Relaxed crystal structures

MgZnTeSe (P3m1), relaxed in r2SCAN+rVV10:
{"group": "P3m1", "cell": {"a": 4.265, "c": 6.938}, "sites": [["Mg", "1b", "1/3", "2/3", 0], ["Te", "1b", "1/3", "2/3", 0.4049], ["Zn", "1c", "2/3", "1/3", 0.5382], ["Se", "1c", "2/3", "1/3", 0.8929]]}
